Relaxed crystal structures

YCu2O4 (I41/a), relaxed in r2SCAN+U:
{"group": "I4_1/a", "origin": 2, "cell": {"a": 5.645, "c": 9.565}, "sites": [["Y", "4b", 0, 0.25, 0.625], ["Cu", "8c", 0, 0, 0], ["O", "16f", 0.2915, 0.1039, 0.0726]]}

AgCuO2 (R-3m), relaxed in r2SCAN+U:
{"group": "R-3m", "cell": {"a": 2.964, "c": 18.468}, "sites": [["Ag", "3a", 0, 0, 0], ["Cu", "3b", 0, 0, 0.5], ["O", "6c", 0, 0, 0.1117]]}
